Relaxed surfaces of Fe3Co8Ni12B6 (Fm-3m)

Miller indices refer to the conventional cell with roughly a = 10.4 Å. A slab's termination, or an adsorbate's site, needn't be the most stable one. Unless it was free, the lattice is the bulk crystal's, which may come from another functional.

A (111) slab with H added as an adsorbate (12 B, 16 Co, 6 Fe, 1 H and 24 Ni atoms, net moment 41.3 μB), relaxed in RPBE with the first 40 atoms held:
59
Lattice="7.4481 0 0 -3.724 6.4502 0 0 0 25.4251" pbc="T T F"
Co 0 0 5.901
B 1.659 0.958 6.685
B 5.789 0.958 6.685
B 3.724 4.535 6.685
Fe 0 4.3 6.765
Ni 3.724 0.696 6.937
Ni 2.465 2.877 6.937
Ni 4.983 2.877 6.937
Co 0 2.004 7.284
Co -1.989 5.448 7.284
Co 1.989 5.448 7.284
Co 1.789 1.033 8.719
Co 5.659 1.033 8.719
Co 3.724 4.385 8.719
Ni -1.259 3.573 8.968
Ni 1.259 3.573 8.968
Ni 0 5.754 8.968
B 0 1.926 9.345
B -2.056 5.487 9.345
B 2.056 5.487 9.345
Fe 3.724 2.15 9.503
Co 0 0 10.146
Ni 2.465 0.03 11.024
Ni 4.983 0.03 11.024
Ni 1.259 2.12 11.024
Ni 6.189 2.12 11.024
Fe 0 4.3 11.024
Ni 2.518 4.3 11.024
Ni 4.931 4.3 11.024
Co 3.724 2.15 11.901
Fe 0 0 12.544
B 3.724 0.224 12.702
B 2.056 3.113 12.702
B 5.392 3.113 12.702
Ni 0 2.847 13.079
Ni -1.259 5.027 13.079
Ni 1.259 5.027 13.079
Co 1.958 1.13 13.343
Co 5.49 1.13 13.343
Co 3.724 4.189 13.343
Co 3.724 0.103 14.79
Co 1.949 3.171 14.797
Co 5.499 3.171 14.797
Ni 0 1.444 15.013
Ni -2.472 5.73 15.029
Ni 2.472 5.73 15.029
B 2.061 1.191 15.43
B 5.387 1.191 15.43
B 3.724 4.073 15.428
Fe 0 4.306 15.817
Co 3.724 2.155 16.356
Ni -1.253 2.172 17.037
Ni 1.253 2.172 17.037
Ni -2.465 4.286 17.007
Ni 2.465 4.286 17.007
Ni -1.203 6.421 17.001
Ni 1.203 6.421 17.001
Fe -3.724 6.449 17.102
H 0 1.663 18.063

A (111) slab with H added as an adsorbate (12 B, 16 Co, 6 Fe, 1 H and 24 Ni atoms, net moment 41.5 μB), relaxed in RPBE with the first 41 atoms held:
59
Lattice="7.4481 0 0 -3.724 6.4502 0 0 0 25.4251" pbc="T T F"
Fe 0 0 5.84
Ni -1.245 2.176 5.913
Ni 1.245 2.176 5.913
Ni -2.462 4.284 5.913
Ni 2.462 4.284 5.913
Ni -1.217 6.44 5.913
Ni 1.217 6.44 5.913
Co 3.724 2.15 6.582
Fe 0 4.3 7.096
B 2.062 1.19 7.496
B 5.387 1.19 7.496
B 3.724 4.07 7.496
Ni 0 1.449 7.896
Ni -2.469 5.726 7.896
Ni 2.469 5.726 7.896
Co 3.724 0.099 8.132
Co 1.948 3.176 8.132
Co 5.5 3.176 8.132
Co 1.958 1.13 9.582
Co 5.49 1.13 9.582
Co 3.724 4.189 9.582
Ni 0 2.847 9.846
Ni -1.259 5.027 9.846
Ni 1.259 5.027 9.846
B 3.724 0.224 10.223
B 2.056 3.113 10.223
B 5.392 3.113 10.223
Fe 0 0 10.381
Co 3.724 2.15 11.024
Ni 2.465 0.03 11.901
Ni 4.983 0.03 11.901
Ni 1.259 2.12 11.901
Ni 6.189 2.12 11.901
Fe 0 4.3 11.901
Ni 2.518 4.3 11.901
Ni 4.931 4.3 11.901
Co 0 0 12.779
Fe 3.724 2.15 13.422
B 0 1.926 13.58
B -2.056 5.487 13.58
B 2.056 5.487 13.58
Ni -1.284 3.559 13.995
Ni 1.284 3.559 13.995
Ni 0 5.783 13.995
Co 1.786 1.031 14.208
Co 5.662 1.031 14.208
Co 3.724 4.388 14.208
Co 0 2.007 15.638
Co -1.986 5.447 15.638
Co 1.986 5.447 15.638
Ni 3.724 0.693 16.067
Ni 2.462 2.879 16.067
Ni 4.986 2.879 16.067
B 1.628 0.94 16.246
B 5.82 0.94 16.246
Fe 0 4.3 16.175
B 3.724 4.57 16.246
H 3.724 2.15 16.945
Co 0 0 17.051

A (111) slab with H added as an adsorbate (12 B, 16 Co, 6 Fe, 1 H and 24 Ni atoms, net moment 40.7 μB), relaxed in RPBE with the first 40 atoms held:
59
Lattice="7.4481 0 0 -3.724 6.4502 0 0 0 25.4251" pbc="T T F"
Co 0 0 5.901
B 1.659 0.958 6.685
B 5.789 0.958 6.685
B 3.724 4.535 6.685
Fe 0 4.3 6.765
Ni 3.724 0.696 6.937
Ni 2.465 2.877 6.937
Ni 4.983 2.877 6.937
Co 0 2.004 7.284
Co -1.989 5.448 7.284
Co 1.989 5.448 7.284
Co 1.789 1.033 8.719
Co 5.659 1.033 8.719
Co 3.724 4.385 8.719
Ni -1.259 3.573 8.968
Ni 1.259 3.573 8.968
Ni 0 5.754 8.968
B 0 1.926 9.345
B -2.056 5.487 9.345
B 2.056 5.487 9.345
Fe 3.724 2.15 9.503
Co 0 0 10.146
Ni 2.465 0.03 11.024
Ni 4.983 0.03 11.024
Ni 1.259 2.12 11.024
Ni 6.189 2.12 11.024
Fe 0 4.3 11.024
Ni 2.518 4.3 11.024
Ni 4.931 4.3 11.024
Co 3.724 2.15 11.901
Fe 0 0 12.544
B 3.724 0.224 12.702
B 2.056 3.113 12.702
B 5.392 3.113 12.702
Ni 0 2.847 13.079
Ni -1.259 5.027 13.079
Ni 1.259 5.027 13.079
Co 1.958 1.13 13.343
Co 5.49 1.13 13.343
Co 3.724 4.189 13.343
Co 3.728 0.107 14.793
Co 1.946 3.178 14.782
Co 5.496 3.17 14.793
Ni 0.007 1.448 15.034
Ni -2.464 5.724 15.031
Ni 2.474 5.722 15.034
B 2.069 1.189 15.43
B 5.373 1.199 15.434
B 3.729 4.065 15.429
Fe -0.004 4.304 15.821
Co 3.713 2.158 16.367
Ni -1.228 2.166 17.012
Ni 1.253 2.158 17.03
Ni -2.425 4.281 17.008
Ni 2.482 4.288 17.03
Ni -1.195 6.412 17.009
Ni 1.236 6.434 17.013
Fe -3.708 6.442 17.083
H 2.706 2.739 17.725

A (111) slab with OH added as an adsorbate (12 B, 16 Co, 6 Fe, 1 H, 24 Ni and 1 O atoms, net moment 41.3 μB), relaxed in RPBE with the first 40 atoms held:
60
Lattice="7.4481 0 0 -3.724 6.4502 0 0 0 25.4251" pbc="T T F"
Co 0 0 5.901
B 1.659 0.958 6.685
B 5.789 0.958 6.685
B 3.724 4.535 6.685
Fe 0 4.3 6.765
Ni 3.724 0.696 6.937
Ni 2.465 2.877 6.937
Ni 4.983 2.877 6.937
Co 0 2.004 7.284
Co -1.989 5.448 7.284
Co 1.989 5.448 7.284
Co 1.789 1.033 8.719
Co 5.659 1.033 8.719
Co 3.724 4.385 8.719
Ni -1.259 3.573 8.968
Ni 1.259 3.573 8.968
Ni 0 5.754 8.968
B 0 1.926 9.345
B -2.056 5.487 9.345
B 2.056 5.487 9.345
Fe 3.724 2.15 9.503
Co 0 0 10.146
Ni 2.465 0.03 11.024
Ni 4.983 0.03 11.024
Ni 1.259 2.12 11.024
Ni 6.189 2.12 11.024
Fe 0 4.3 11.024
Ni 2.518 4.3 11.024
Ni 4.931 4.3 11.024
Co 3.724 2.15 11.901
Fe 0 0 12.544
B 3.724 0.224 12.702
B 2.056 3.113 12.702
B 5.392 3.113 12.702
Ni 0 2.847 13.079
Ni -1.259 5.027 13.079
Ni 1.259 5.027 13.079
Co 1.958 1.13 13.343
Co 5.49 1.13 13.343
Co 3.724 4.189 13.343
Co 3.717 0.106 14.782
Co 1.955 3.171 14.798
Co 5.491 3.178 14.782
Ni -2.476 5.73 15.021
Ni 0.015 1.462 15.051
Ni 2.465 5.706 15.051
B 2.045 1.199 15.448
B 5.391 1.187 15.409
B 3.708 4.08 15.448
Fe -0.021 4.312 15.729
Co 3.745 2.138 16.282
Ni 4.943 0.015 17.006
Ni 6.183 2.162 17.006
Ni -2.43 4.28 16.99
Ni -1.197 6.414 16.99
Ni 1.221 2.166 17.086
Ni 2.458 4.309 17.087
Fe -3.707 6.44 17.074
O 1.804 3.258 18.569
H 2.543 2.829 19.036

A (111) slab with OH added as an adsorbate (12 B, 16 Co, 6 Fe, 1 H, 24 Ni and 1 O atoms, net moment 42 μB), relaxed in RPBE with the first 40 atoms held:
60
Lattice="7.4481 0 0 -3.724 6.4502 0 0 0 25.4251" pbc="T T F"
Co 0 0 5.901
B 1.659 0.958 6.685
B 5.789 0.958 6.685
B 3.724 4.535 6.685
Fe 0 4.3 6.765
Ni 3.724 0.696 6.937
Ni 2.465 2.877 6.937
Ni 4.983 2.877 6.937
Co 0 2.004 7.284
Co -1.989 5.448 7.284
Co 1.989 5.448 7.284
Co 1.789 1.033 8.719
Co 5.659 1.033 8.719
Co 3.724 4.385 8.719
Ni -1.259 3.573 8.968
Ni 1.259 3.573 8.968
Ni 0 5.754 8.968
B 0 1.926 9.345
B -2.056 5.487 9.345
B 2.056 5.487 9.345
Fe 3.724 2.15 9.503
Co 0 0 10.146
Ni 2.465 0.03 11.024
Ni 4.983 0.03 11.024
Ni 1.259 2.12 11.024
Ni 6.189 2.12 11.024
Fe 0 4.3 11.024
Ni 2.518 4.3 11.024
Ni 4.931 4.3 11.024
Co 3.724 2.15 11.901
Fe 0 0 12.544
B 3.724 0.224 12.702
B 2.056 3.113 12.702
B 5.392 3.113 12.702
Ni 0 2.847 13.079
Ni -1.259 5.027 13.079
Ni 1.259 5.027 13.079
Co 1.958 1.13 13.343
Co 5.49 1.13 13.343
Co 3.724 4.189 13.343
Co 3.724 0.123 14.783
Co 1.952 3.168 14.803
Co 5.496 3.168 14.803
Ni 0 1.451 15.033
Ni -2.48 5.742 15.027
Ni 2.48 5.742 15.027
B 2.053 1.197 15.436
B 5.396 1.197 15.436
B 3.724 4.081 15.413
Fe 0 4.324 15.767
Co 3.724 2.161 16.366
Ni -2.48 4.3 17
Ni 2.48 4.3 17
Ni -1.188 6.403 16.978
Ni 1.188 6.403 16.978
Ni 1.285 2.205 17.051
Ni 6.163 2.205 17.051
Fe 3.724 6.41 17.166
O 0 1.578 18.448
H 0 1.771 19.399

A (111) slab (12 B, 16 Co, 6 Fe and 24 Ni atoms, net moment 41.4 μB), relaxed in RPBE with the first 41 atoms held:
58
Lattice="7.4481 0 0 -3.724 6.4502 0 0 0 25.4251" pbc="T T F"
Fe 0 0 5.84
Ni -1.245 2.176 5.913
Ni 1.245 2.176 5.913
Ni -2.462 4.284 5.913
Ni 2.462 4.284 5.913
Ni -1.217 6.44 5.913
Ni 1.217 6.44 5.913
Co 3.724 2.15 6.582
Fe 0 4.3 7.096
B 2.062 1.19 7.496
B 5.387 1.19 7.496
B 3.724 4.07 7.496
Ni 0 1.449 7.896
Ni -2.469 5.726 7.896
Ni 2.469 5.726 7.896
Co 3.724 0.099 8.132
Co 1.948 3.176 8.132
Co 5.5 3.176 8.132
Co 1.958 1.13 9.582
Co 5.49 1.13 9.582
Co 3.724 4.189 9.582
Ni 0 2.847 9.846
Ni -1.259 5.027 9.846
Ni 1.259 5.027 9.846
B 3.724 0.224 10.223
B 2.056 3.113 10.223
B 5.392 3.113 10.223
Fe 0 0 10.381
Co 3.724 2.15 11.024
Ni 2.465 0.03 11.901
Ni 4.983 0.03 11.901
Ni 1.259 2.12 11.901
Ni 6.189 2.12 11.901
Fe 0 4.3 11.901
Ni 2.518 4.3 11.901
Ni 4.931 4.3 11.901
Co 0 0 12.779
Fe 3.724 2.15 13.422
B 0 1.926 13.58
B -2.056 5.487 13.58
B 2.056 5.487 13.58
Ni -1.274 3.564 13.985
Ni 1.273 3.565 13.985
Ni 0 5.772 13.985
Co 1.787 1.033 14.211
Co 5.66 1.032 14.211
Co 3.723 4.386 14.211
Co 0 2 15.65
Co -1.991 5.45 15.649
Co 1.992 5.45 15.65
Ni 3.725 0.699 16.009
Ni 2.468 2.875 16.007
Ni 4.981 2.875 16.009
B 1.662 0.959 16.25
Fe 0 4.3 16.166
B 3.724 4.532 16.25
B 5.786 0.959 16.252
Co 0 0 17.028
